Relaxed structures from a DFT study of an O vacancy in amorphous In-Ga-Zn oxide (In:Ga:Zn = 5:1:3)

They can include metastable forms and reference structures, such as a clean host or a free molecule. Learned potentials proposed many of the starting structures, and made any amorphous part.

A periodic cell (Ga8In40O95Zn24, charge +2), relaxed in r2SCAN:
167
Lattice="12.9606 0 0 0 12.9606 0 0 0 12.9606" pbc="T T T"
O 10.591 2.228 0.059
In 11.39 0.282 0.267
Zn 8.034 11.628 0.289
In 6.359 4.017 0.445
O 1.899 4.854 0.439
In 2.27 6.957 0.381
O 4.426 10.506 0.477
Zn 11.32 3.91 0.738
O 4.582 5.196 0.723
O 6.64 7.686 0.799
O 8.957 9.87 0.764
O 0.442 0.759 0.92
Ga 3.438 3.642 0.935
O 10.568 5.723 1.061
O 6.489 12.69 1.147
O 9.818 12.309 1.278
Zn 0.515 11.828 1.441
O 11.698 9.075 1.533
Zn 2.979 9.626 1.576
O 0.62 6.9 1.742
O 5.051 2.882 1.869
Ga 10.406 10.513 1.852
Zn 11.623 7.12 1.959
O 3.497 7.622 2.014
Zn 5.384 11.295 2.123
O 12.525 3.425 2.201
O 7.204 4.937 2.224
In 5.372 6.409 2.26
In 7.817 8.758 2.341
In 0.958 4.916 2.352
Zn 9.132 5.487 2.402
Zn 0.956 1.827 2.453
O 2.418 3.252 2.506
O 1.514 10.655 2.534
Zn 9.468 0.701 2.612
In 6.022 1.209 2.642
O 11.93 11.359 2.757
O 7.988 1.805 3.149
O 11.244 1.247 3.228
O 3.966 10.274 3.242
O 6.744 10.413 3.281
O 8.831 7.145 3.373
O 9.473 9.879 3.351
In 12.812 9.481 3.475
O 4.747 12.837 3.581
Ga 11.531 2.965 3.743
Zn 7.254 3.657 3.689
O 6.182 7.719 3.654
O 10.133 4.168 3.794
O 1.285 0.538 3.892
In 2.621 7.192 3.857
O 11.692 7.6 3.892
In 2.728 11.895 3.858
In 3.988 3.458 4.003
O 4.251 5.563 4.021
O 1.241 5.659 4.242
O 9.492 12.597 4.404
O 5.802 2.557 4.542
In 11.561 12.434 4.484
In 5.224 9.357 4.604
O 1.151 8.407 4.739
In 8.22 11.002 4.742
In 10.027 8.389 4.821
Zn 8.412 1.136 5.05
O 12.785 2.914 5.102
In 7.467 6.854 5.142
O 7.5 4.75 5.311
O 11.521 10.105 5.255
O 2.536 2.982 5.406
Zn 12.727 6.987 5.436
O 3.77 8.047 5.432
O 8.018 8.973 5.436
Ga 0.904 1.438 5.503
In 9.609 4.566 5.743
In 5.189 12.666 5.747
O 3.207 12.159 5.82
O 7.262 12.667 5.781
In 1.161 4.475 5.969
O 12.464 0.207 6.153
In 4.431 6.113 6.246
O 9.446 6.713 6.184
O 8.63 2.509 6.305
O 12.219 5.381 6.365
O 5.542 10.479 6.372
In 6.495 3.115 6.679
In 2.041 8.547 6.734
O 1.178 10.54 6.664
O 4.702 4.156 6.824
O 2.357 6.213 6.821
O 6.176 7.132 6.8
Ga 12.405 10.02 6.88
O 1.793 1.338 7.135
O 5.17 1.344 7.099
Zn 3.525 2.54 7.129
Zn 7.215 9.527 7.103
O 8.764 10.744 7.246
O 12.854 8.236 7.309
In 1.949 12.214 7.532
Zn 7.997 12.486 7.661
O 9.919 4.387 7.771
Zn 11.643 0.042 7.953
O 1.123 4.063 8.195
O 11.536 10.975 8.205
In 11.988 4.525 8.269
In 9.543 6.509 8.336
In 9.275 2.44 8.399
O 3.135 8.948 8.415
In 4.693 10.313 8.446
O 9.656 0.361 8.491
Ga 9.905 10.18 8.562
O 7.165 2.805 8.718
O 10.323 8.416 8.695
O 11.816 2.48 8.825
O 3.58 12.027 8.8
O 6.485 12.111 8.841
In 2.371 5.688 8.873
In 6.234 7.158 8.94
O 6.517 9.245 8.878
In 1.152 2.034 9.046
O 0.465 12.919 8.991
In 4.962 0.652 9.104
O 3.379 2.161 9.213
O 4.388 6.266 9.176
O 7.819 5.86 9.25
In 12.335 8.002 9.465
O 11.252 6.023 9.559
O 1.252 7.136 9.828
Zn 7.161 10.866 10.121
O 9.248 10.678 10.234
In 7.409 4.049 10.404
O 0.491 9.8 10.446
Zn 9.617 12.637 10.397
O 9.397 2.946 10.489
In 2.425 8.757 10.459
O 4.21 9.935 10.687
In 0.152 11.854 10.75
Zn 3.838 3.087 10.838
O 2.737 4.804 10.758
In 11.487 2.534 10.934
Ga 4.442 5.887 11.036
O 11.394 0.307 11.081
O 0.695 2.415 11.089
O 6.097 7.182 11.139
O 4.976 0.283 11.167
O 5.409 4.287 11.181
O 11.886 7.837 11.565
Zn 1.082 4.293 11.698
O 9.092 7.509 11.734
In 3.79 11.68 11.73
O 8.345 0.036 11.808
In 10.728 6.175 11.769
O 3.634 7.391 11.824
Zn 8.937 9.411 11.778
O 1.906 12.411 11.791
O 12.012 4.462 11.889
O 7.03 10.198 11.891
Zn 8.869 1.927 12.171
In 5.359 8.921 12.234
Zn 6.419 0.621 12.303
O 7.061 2.43 12.344
O 7.912 5.029 12.292
Ga 7.514 6.801 12.273
Zn 1.714 1.272 12.388
O 3.234 2.413 12.571
In 12.783 9.274 12.649
O 12.363 11.329 12.779
O 1.852 9.011 12.893

A periodic cell (Ga8In40O95Zn24, charge +2), relaxed in HSE06:
167
Lattice="12.9606 0 0 0 12.9606 0 0 0 12.9606" pbc="T T T"
O 10.604 2.222 0.04
In 11.399 0.28 0.233
Zn 8.044 11.646 0.291
In 6.364 4.019 0.446
O 1.919 4.862 0.439
In 2.275 6.961 0.397
O 4.423 10.488 0.471
Zn 11.328 3.908 0.735
O 4.603 5.188 0.743
O 6.644 7.686 0.803
O 8.951 9.891 0.772
O 0.435 0.757 0.923
Ga 3.451 3.642 0.934
O 10.57 5.724 1.062
O 6.481 12.691 1.147
O 9.852 12.322 1.279
O 11.711 9.094 1.53
Zn 0.49 11.829 1.468
Zn 2.968 9.627 1.589
O 0.613 6.864 1.726
O 5.06 2.872 1.863
Ga 10.409 10.516 1.856
Zn 11.636 7.132 1.956
O 3.487 7.606 2.038
Zn 5.384 11.29 2.119
O 12.526 3.432 2.216
O 7.207 4.934 2.218
In 0.972 4.905 2.345
In 5.374 6.41 2.268
In 7.815 8.757 2.333
Zn 9.134 5.496 2.407
Zn 0.954 1.827 2.457
O 2.43 3.256 2.501
Zn 9.475 0.71 2.619
In 6.01 1.205 2.634
O 1.51 10.67 2.564
O 11.922 11.355 2.788
O 7.965 1.791 3.152
O 3.965 10.288 3.243
O 11.227 1.264 3.28
O 9.469 9.877 3.346
O 6.741 10.39 3.27
O 8.818 7.158 3.371
In 12.807 9.49 3.495
O 4.758 12.839 3.591
Zn 7.217 3.658 3.684
O 6.175 7.716 3.66
Ga 11.54 2.982 3.766
O 10.141 4.175 3.824
O 1.312 0.556 3.899
In 2.625 7.178 3.875
O 11.686 7.616 3.894
In 2.736 11.907 3.862
In 3.978 3.462 4.004
O 4.264 5.555 4.03
O 1.266 5.642 4.228
O 9.467 12.586 4.403
O 5.779 2.565 4.545
In 11.523 12.433 4.494
In 5.206 9.35 4.591
O 1.151 8.399 4.735
In 8.201 10.993 4.714
In 10.018 8.39 4.808
Zn 8.37 1.127 5.045
O 12.805 2.921 5.107
In 7.464 6.869 5.145
O 7.476 4.767 5.299
O 11.518 10.091 5.264
O 2.56 3.004 5.425
Zn 12.732 6.987 5.426
O 3.766 8.044 5.428
O 8.03 8.981 5.434
Ga 0.882 1.427 5.506
In 9.547 4.554 5.742
O 3.21 12.165 5.814
O 7.249 12.636 5.778
In 5.185 12.661 5.754
In 1.185 4.48 5.971
O 12.443 0.204 6.141
In 4.438 6.104 6.238
O 9.44 6.706 6.181
O 8.586 2.506 6.307
O 12.279 5.395 6.384
O 5.52 10.463 6.355
In 6.477 3.114 6.689
In 2.037 8.548 6.727
O 1.18 10.544 6.664
O 2.379 6.214 6.82
O 6.173 7.118 6.795
O 4.715 4.168 6.861
Ga 12.41 10.021 6.881
O 1.776 1.333 7.128
O 5.177 1.33 7.112
Zn 3.531 2.54 7.14
Zn 7.2 9.547 7.093
O 12.869 8.251 7.322
O 8.757 10.728 7.279
In 1.948 12.217 7.518
O 9.941 4.376 7.744
Zn 7.996 12.473 7.666
Zn 11.644 0.031 7.958
O 1.141 4.066 8.198
O 11.529 10.97 8.198
In 12.005 4.525 8.254
In 9.566 6.503 8.325
In 9.258 2.456 8.398
O 3.118 8.948 8.406
In 4.676 10.289 8.431
O 9.65 0.387 8.488
Ga 9.91 10.165 8.573
O 7.181 2.862 8.713
O 10.338 8.405 8.701
O 11.842 2.502 8.837
O 3.578 12 8.764
O 6.478 12.108 8.843
In 2.376 5.696 8.864
In 6.234 7.151 8.931
O 6.483 9.233 8.862
In 1.148 2.036 9.04
O 0.476 12.915 8.991
In 4.932 0.611 9.104
O 3.375 2.134 9.216
O 7.838 5.891 9.244
O 4.386 6.288 9.18
O 11.263 6.014 9.546
In 12.345 7.991 9.46
O 1.259 7.141 9.816
Zn 7.158 10.838 10.104
O 9.248 10.671 10.236
In 7.406 4.084 10.395
In 2.424 8.751 10.447
Zn 9.623 12.631 10.393
O 9.404 2.956 10.477
O 0.51 9.805 10.459
O 2.74 4.814 10.741
O 4.186 9.931 10.689
In 0.183 11.855 10.75
Zn 3.836 3.099 10.827
In 11.491 2.542 10.927
Ga 4.437 5.895 11.027
O 11.409 0.302 11.067
O 0.694 2.416 11.082
O 6.1 7.191 11.136
O 4.98 0.247 11.161
O 5.409 4.3 11.165
O 11.899 7.847 11.555
Zn 1.097 4.286 11.701
In 3.795 11.664 11.746
O 8.354 0.042 11.811
In 10.754 6.189 11.772
O 3.63 7.389 11.833
O 9.105 7.497 11.769
Zn 8.924 9.403 11.789
O 1.928 12.416 11.778
O 12.008 4.468 11.886
O 7.021 10.179 11.88
Zn 8.868 1.942 12.149
In 5.353 8.917 12.219
Zn 6.42 0.628 12.295
O 7.886 5.031 12.279
Ga 7.51 6.804 12.273
Zn 1.715 1.272 12.384
O 7.06 2.432 12.365
O 3.23 2.427 12.566
In 12.788 9.281 12.642
O 12.384 11.332 12.774
O 1.838 8.995 12.924

A periodic cell (Ga8In40O95Zn24, charge +2), relaxed in r2SCAN:
167
Lattice="12.9606 0 0 0 12.9606 0 0 0 12.9606" pbc="T T T"
O 1.822 8.975 0.02
O 10.532 2.156 0.118
In 11.348 0.178 0.282
In 2.267 6.905 0.436
Zn 7.977 11.715 0.445
In 6.547 4.057 0.46
O 2.021 4.749 0.476
O 4.441 10.496 0.572
Zn 11.332 3.828 0.829
O 6.659 7.697 0.836
O 0.373 0.72 0.869
O 4.726 5.095 0.861
O 8.934 9.898 0.854
Ga 3.623 3.529 0.984
Zn 0.91 11.753 0.98
O 10.614 5.673 1.15
O 6.449 12.744 1.241
O 5.332 2.487 1.368
O 9.787 12.317 1.367
O 11.701 9.009 1.605
Zn 3.007 9.586 1.655
O 0.686 6.736 1.829
Ga 10.407 10.489 1.932
Zn 11.726 7.033 2.077
O 3.51 7.596 2.057
Zn 5.371 11.315 2.217
O 12.56 3.379 2.317
O 7.28 4.923 2.277
In 5.387 6.423 2.325
In 1.156 4.734 2.424
In 7.821 8.774 2.396
Zn 9.176 5.525 2.46
O 1.548 10.759 2.461
Zn 0.342 1.429 2.614
O 2.783 3.327 2.623
Zn 9.553 0.703 2.717
In 6.074 1.202 2.839
O 11.9 11.333 2.824
O 11.351 1.257 3.344
O 8.071 1.79 3.283
O 3.945 10.262 3.338
O 8.836 7.151 3.449
O 9.468 9.868 3.435
O 6.744 10.435 3.354
In 12.838 9.517 3.473
Zn 7.394 3.652 3.74
O 6.204 7.752 3.696
O 4.764 12.812 3.694
Ga 11.532 3.023 3.884
O 10.11 4.168 3.88
In 2.61 7.193 3.908
In 2.713 11.909 3.917
O 1.229 0.505 4.033
O 11.714 7.602 3.983
O 4.289 5.671 4.129
In 3.965 3.603 4.346
O 1.293 5.603 4.297
O 5.798 2.635 4.451
O 9.539 12.583 4.486
In 11.594 12.317 4.612
O 1.171 8.458 4.749
In 5.239 9.374 4.691
In 8.225 10.999 4.805
In 10.037 8.39 4.891
Zn 8.485 1.093 5.176
In 7.472 6.855 5.189
O 12.698 2.925 5.294
O 11.539 10.105 5.341
O 7.514 4.738 5.376
O 2.4 2.945 5.519
O 3.763 8.087 5.503
O 8.026 8.984 5.525
Ga 0.886 1.457 5.622
Zn 12.72 7.066 5.567
In 9.622 4.591 5.834
In 5.207 12.6 5.846
O 3.208 12.157 5.888
O 7.297 12.645 5.883
In 1.1 4.512 6.056
O 12.446 0.22 6.246
In 4.414 6.171 6.335
O 9.437 6.713 6.261
O 8.62 2.511 6.374
O 12.182 5.431 6.468
O 5.575 10.489 6.467
O 4.635 4.104 6.622
In 6.497 3.12 6.697
O 1.189 10.559 6.716
O 6.198 7.057 6.841
In 2.084 8.601 6.793
O 2.349 6.232 6.881
Ga 12.428 10.013 6.962
O 5.164 1.366 7.094
Zn 3.484 2.484 7.187
Zn 7.277 9.532 7.22
O 1.799 1.29 7.25
O 12.908 8.229 7.35
O 8.835 10.71 7.393
In 2.021 12.173 7.638
O 9.917 4.351 7.85
Zn 8.04 12.422 7.779
Zn 11.678 0.028 8.03
O 1.123 4.056 8.259
O 11.597 10.969 8.295
In 9.244 2.404 8.45
In 11.977 4.488 8.351
In 9.553 6.49 8.414
O 9.701 0.35 8.546
O 3.147 9.033 8.497
In 4.796 10.325 8.622
O 7.108 2.787 8.747
O 10.398 8.371 8.709
Ga 9.971 10.144 8.711
O 11.869 2.446 8.91
In 2.364 5.678 8.918
O 6.513 9.174 8.91
O 3.662 12.063 8.919
In 6.258 7.142 8.976
O 6.526 12.226 8.967
In 1.141 2.022 9.12
O 0.543 12.877 9.102
In 5.014 0.738 9.157
O 4.402 6.231 9.174
O 3.433 2.18 9.28
O 7.825 5.83 9.309
In 12.344 7.933 9.542
O 11.235 5.968 9.651
O 1.278 7.132 9.857
In 7.42 4.015 10.448
O 9.68 10.625 10.445
Zn 9.761 12.551 10.418
O 9.411 2.899 10.512
In 2.431 8.745 10.526
O 0.484 9.731 10.511
O 2.728 4.824 10.809
O 4.198 9.94 10.793
In 0.109 11.764 10.774
Zn 6.931 11.876 10.814
Zn 3.838 3.173 10.88
In 11.488 2.516 11.017
O 11.471 0.313 11.124
Ga 4.46 5.929 11.055
O 0.734 2.422 11.153
O 5.422 4.35 11.224
O 6.108 7.21 11.183
O 5.213 0.116 11.283
O 12.014 7.644 11.656
Zn 1.073 4.307 11.78
O 9.127 7.597 11.804
Zn 8.883 9.527 11.815
In 3.804 11.671 11.845
O 8.399 12.869 11.769
In 10.674 6.128 11.876
O 3.636 7.38 11.887
O 12.005 4.409 11.985
O 7.019 10.337 11.968
Zn 8.818 1.78 12.124
O 1.873 12.295 12.086
O 7.074 2.484 12.157
O 8.042 5.091 12.29
Ga 7.553 6.853 12.29
In 5.425 8.965 12.282
Zn 1.701 1.306 12.454
O 3.339 2.3 12.573
In 12.736 9.181 12.707
Zn 5.773 1.16 12.817
O 12.327 11.243 12.77

A periodic cell (Ga8In40O95Zn24, charge +2), relaxed in HSE06:
167
Lattice="12.9606 0 0 0 12.9606 0 0 0 12.9606" pbc="T T T"
O 1.808 8.958 0.05
O 10.546 2.154 0.095
In 11.351 0.179 0.251
Zn 7.994 11.724 0.445
In 6.545 4.053 0.461
O 2.03 4.764 0.473
In 2.273 6.909 0.457
O 4.447 10.47 0.572
Zn 11.338 3.833 0.822
O 6.661 7.701 0.842
O 0.358 0.716 0.869
O 4.744 5.093 0.881
O 8.935 9.913 0.864
Ga 3.63 3.537 0.981
Zn 0.901 11.757 0.99
O 10.613 5.68 1.148
O 6.451 12.742 1.244
O 5.336 2.48 1.354
O 9.822 12.325 1.369
O 11.718 9.025 1.606
Zn 3.004 9.585 1.672
O 0.682 6.705 1.823
Ga 10.414 10.493 1.94
Zn 11.738 7.042 2.08
O 3.501 7.584 2.082
Zn 5.378 11.312 2.219
O 12.555 3.386 2.327
O 7.288 4.91 2.269
In 5.386 6.426 2.333
In 1.162 4.721 2.416
In 7.822 8.772 2.389
Zn 9.175 5.529 2.464
O 1.553 10.777 2.476
Zn 0.305 1.409 2.62
O 2.8 3.348 2.618
Zn 9.56 0.704 2.729
In 6.057 1.207 2.828
O 11.897 11.324 2.859
O 8.049 1.773 3.283
O 3.947 10.28 3.342
O 6.745 10.41 3.345
O 11.343 1.268 3.379
O 8.822 7.161 3.448
O 9.466 9.867 3.433
In 12.834 9.521 3.489
Zn 7.361 3.65 3.737
O 6.198 7.747 3.705
O 4.779 12.813 3.699
Ga 11.542 3.037 3.902
O 10.116 4.169 3.908
In 2.609 7.174 3.924
In 2.724 11.931 3.909
O 1.262 0.532 4.025
O 11.705 7.617 3.992
O 4.3 5.668 4.139
In 3.956 3.612 4.345
O 1.329 5.575 4.285
O 5.773 2.637 4.435
O 9.52 12.574 4.492
In 11.56 12.303 4.632
O 1.17 8.449 4.741
In 5.221 9.367 4.678
In 8.207 10.991 4.781
In 10.024 8.39 4.88
Zn 8.436 1.083 5.169
In 7.469 6.869 5.195
O 12.717 2.931 5.297
O 7.49 4.75 5.367
O 11.54 10.099 5.351
O 2.417 2.953 5.53
O 3.755 8.085 5.5
O 8.04 8.992 5.531
Ga 0.888 1.459 5.613
Zn 12.712 7.078 5.577
In 9.56 4.576 5.832
O 3.203 12.178 5.871
In 5.199 12.594 5.852
O 7.284 12.611 5.878
In 1.122 4.514 6.057
O 12.449 0.209 6.232
In 4.422 6.166 6.324
O 9.433 6.702 6.258
O 8.577 2.505 6.373
O 5.546 10.476 6.449
O 12.241 5.443 6.487
O 4.644 4.108 6.633
In 6.482 3.125 6.711
O 1.201 10.552 6.728
O 6.195 7.041 6.84
In 2.08 8.594 6.786
O 2.372 6.231 6.88
Ga 12.437 10.015 6.964
O 5.173 1.356 7.103
O 1.784 1.295 7.248
Zn 3.49 2.48 7.193
Zn 7.258 9.561 7.218
O 12.917 8.239 7.355
O 8.823 10.7 7.435
In 2.012 12.186 7.612
O 9.942 4.341 7.822
Zn 8.047 12.423 7.783
Zn 11.685 0.02 8.027
O 1.143 4.061 8.261
In 11.996 4.492 8.338
O 11.593 10.965 8.286
In 9.228 2.423 8.447
In 9.572 6.482 8.404
O 9.706 0.38 8.54
O 3.123 8.996 8.498
In 4.751 10.277 8.604
O 7.132 2.861 8.736
O 10.411 8.361 8.715
Ga 9.98 10.131 8.722
O 11.899 2.473 8.924
In 2.367 5.691 8.911
O 6.463 9.159 8.889
O 3.665 12.025 8.855
In 6.259 7.131 8.973
O 6.543 12.268 8.983
In 1.138 2.028 9.116
O 0.56 12.874 9.105
In 4.978 0.688 9.153
O 4.404 6.241 9.179
O 3.435 2.147 9.286
O 7.846 5.861 9.312
In 12.349 7.926 9.538
O 11.245 5.963 9.637
O 1.273 7.128 9.855
O 9.682 10.621 10.447
Zn 9.773 12.546 10.41
O 9.42 2.908 10.499
In 7.416 4.04 10.451
In 2.423 8.729 10.526
O 0.505 9.739 10.523
O 2.73 4.827 10.787
O 4.169 9.937 10.797
In 0.145 11.769 10.78
Zn 6.931 11.876 10.819
Zn 3.836 3.174 10.872
In 11.492 2.525 11.01
Ga 4.448 5.93 11.05
O 11.487 0.311 11.111
O 0.734 2.421 11.149
O 5.418 4.359 11.215
O 6.106 7.222 11.185
O 5.182 0.096 11.29
O 12.004 7.673 11.643
Zn 1.086 4.303 11.778
O 9.132 7.581 11.835
Zn 8.885 9.52 11.821
O 8.41 12.87 11.769
In 10.698 6.146 11.88
O 3.623 7.372 11.891
In 3.806 11.647 11.877
O 11.999 4.418 11.978
O 7.016 10.327 11.962
Zn 8.82 1.791 12.097
O 1.891 12.297 12.095
O 7.076 2.494 12.154
O 8.007 5.091 12.287
Ga 7.546 6.853 12.295
In 5.427 8.966 12.262
Zn 1.7 1.308 12.456
O 3.327 2.32 12.574
In 12.742 9.188 12.704
Zn 5.794 1.152 12.804
O 12.342 11.244 12.759

A periodic cell (Ga8In40O95Zn24), relaxed in r2SCAN:
167
Lattice="12.9606 0 0 0 12.9606 0 0 0 12.9606" pbc="T T T"
O 10.5 2.138 0.112
In 6.564 4.078 0.431
O 2.006 4.791 0.444
In 2.255 6.932 0.394
Zn 7.972 11.739 0.387
O 4.555 10.38 0.585
In 11.509 0.268 0.671
Zn 11.217 3.833 0.736
O 4.714 5.1 0.834
O 6.725 7.686 0.801
O 8.986 9.875 0.823
O 0.482 0.974 0.876
Ga 3.647 3.528 0.89
O 10.518 5.683 1.04
Zn 1.215 11.94 1.024
O 6.431 12.756 1.175
O 5.326 2.518 1.319
O 9.679 12.364 1.302
Zn 11.892 7.039 1.407
O 11.732 8.997 1.746
Zn 3.064 9.576 1.653
O 2.868 12.853 1.752
Ga 10.382 10.555 1.926
O 0.797 6.797 1.995
O 3.523 7.591 2.01
O 12.393 3.663 2.222
O 7.285 4.934 2.24
Zn 5.454 11.307 2.228
In 5.41 6.444 2.289
Zn 1.676 1.389 2.381
In 1.125 4.696 2.356
In 7.878 8.757 2.389
O 2.699 3.118 2.481
Zn 9.231 5.456 2.491
O 1.528 10.554 2.464
O 11.868 11.547 2.547
Zn 9.362 0.707 2.683
In 5.98 1.21 2.805
O 11.17 1.331 3.093
O 7.943 1.807 3.33
O 4.013 10.254 3.292
O 6.845 10.402 3.348
O 8.87 7.105 3.439
In 12.87 9.718 3.433
O 9.557 9.819 3.438
Ga 11.529 3.012 3.706
Zn 7.215 3.673 3.703
O 6.247 7.758 3.672
In 2.835 12.002 3.706
In 2.403 7.266 3.759
O 5.039 12.682 3.782
O 10.06 4.154 3.883
O 1.069 0.505 4.03
O 4.46 5.649 4.056
O 1.775 5.331 4.194
In 3.818 3.692 4.282
O 5.621 2.669 4.381
In 11.733 12.606 4.368
O 9.575 12.593 4.452
In 5.246 9.356 4.65
O 0.84 8.255 4.733
In 10.14 8.211 4.81
In 8.343 10.952 4.825
O 11.854 10.528 5.111
Zn 8.457 1.044 5.172
O 12.64 3.041 5.18
In 7.456 6.837 5.191
O 3.628 8.099 5.341
O 7.387 4.691 5.369
O 2.326 2.945 5.476
O 8.118 8.928 5.537
Ga 0.82 1.555 5.566
O 3.202 12.308 5.722
In 9.485 4.443 5.834
Zn 12.295 7.318 5.804
In 5.239 12.541 5.893
O 7.346 12.572 5.939
In 1.05 4.597 6.002
O 12.351 0.403 6.204
In 4.351 6.185 6.178
O 9.279 6.522 6.317
O 8.558 2.473 6.387
O 5.53 10.416 6.458
O 4.542 4.135 6.627
O 12.251 5.56 6.573
In 6.408 3.129 6.673
O 1.322 10.551 6.657
O 6.089 7.111 6.771
In 2.062 8.561 6.759
Ga 12.499 10.21 6.792
O 2.322 6.289 6.873
O 5.159 1.377 7.063
Zn 3.45 2.474 7.122
O 1.755 1.337 7.211
Zn 7.26 9.512 7.186
O 12.891 8.422 7.372
O 8.816 10.676 7.427
In 2.05 12.242 7.497
Zn 8.078 12.413 7.808
O 9.963 4.294 7.858
Zn 11.671 0.08 7.978
O 1.131 4.075 8.231
O 11.588 11.008 8.154
In 11.995 4.469 8.382
In 9.549 6.455 8.398
In 9.212 2.375 8.463
O 3.088 8.977 8.526
O 9.716 0.34 8.595
In 4.742 10.276 8.632
O 7.074 2.797 8.731
O 10.379 8.358 8.733
Ga 10.021 10.152 8.681
O 3.724 12.073 8.682
O 11.886 2.425 8.927
In 2.347 5.722 8.903
In 6.236 7.11 8.907
O 6.476 9.147 8.884
O 6.528 12.238 8.943
In 5.008 0.728 9.131
In 1.137 2.006 9.092
O 0.535 12.846 9.05
O 3.431 2.168 9.228
O 4.389 6.227 9.174
O 7.806 5.806 9.268
In 12.362 8.023 9.42
O 11.284 6.051 9.652
O 1.217 7.154 9.89
In 7.426 3.998 10.437
O 9.851 10.603 10.45
O 9.411 2.889 10.507
Zn 9.844 12.534 10.502
In 2.391 8.784 10.581
O 0.299 9.694 10.562
Zn 3.844 3.21 10.776
O 2.714 4.854 10.784
O 4.151 10.026 10.808
In 0.109 11.833 10.81
Zn 6.891 11.879 10.781
In 11.502 2.428 11.044
Ga 4.472 5.937 11.039
O 0.762 2.436 11.103
O 6.144 7.21 11.142
O 5.427 4.358 11.199
O 5.192 0.1 11.264
O 11.494 0.296 11.285
Zn 1.054 4.308 11.738
O 9.184 7.608 11.7
O 8.353 12.86 11.687
In 10.695 6.112 11.785
Zn 8.927 9.553 11.781
O 11.988 4.376 11.896
O 3.662 7.385 11.861
O 7.063 10.32 11.906
O 1.928 12.355 11.878
Zn 8.826 1.734 12.123
O 7.09 2.49 12.145
In 3.841 11.703 12.074
O 8.05 5.104 12.241
Ga 7.608 6.874 12.247
In 5.452 8.956 12.201
Zn 1.759 1.313 12.381
O 12.242 7.378 12.353
O 3.381 2.352 12.463
Zn 5.752 1.183 12.776
In 12.769 9.313 12.752
O 1.867 8.989 12.871
O 12.531 11.35 12.861
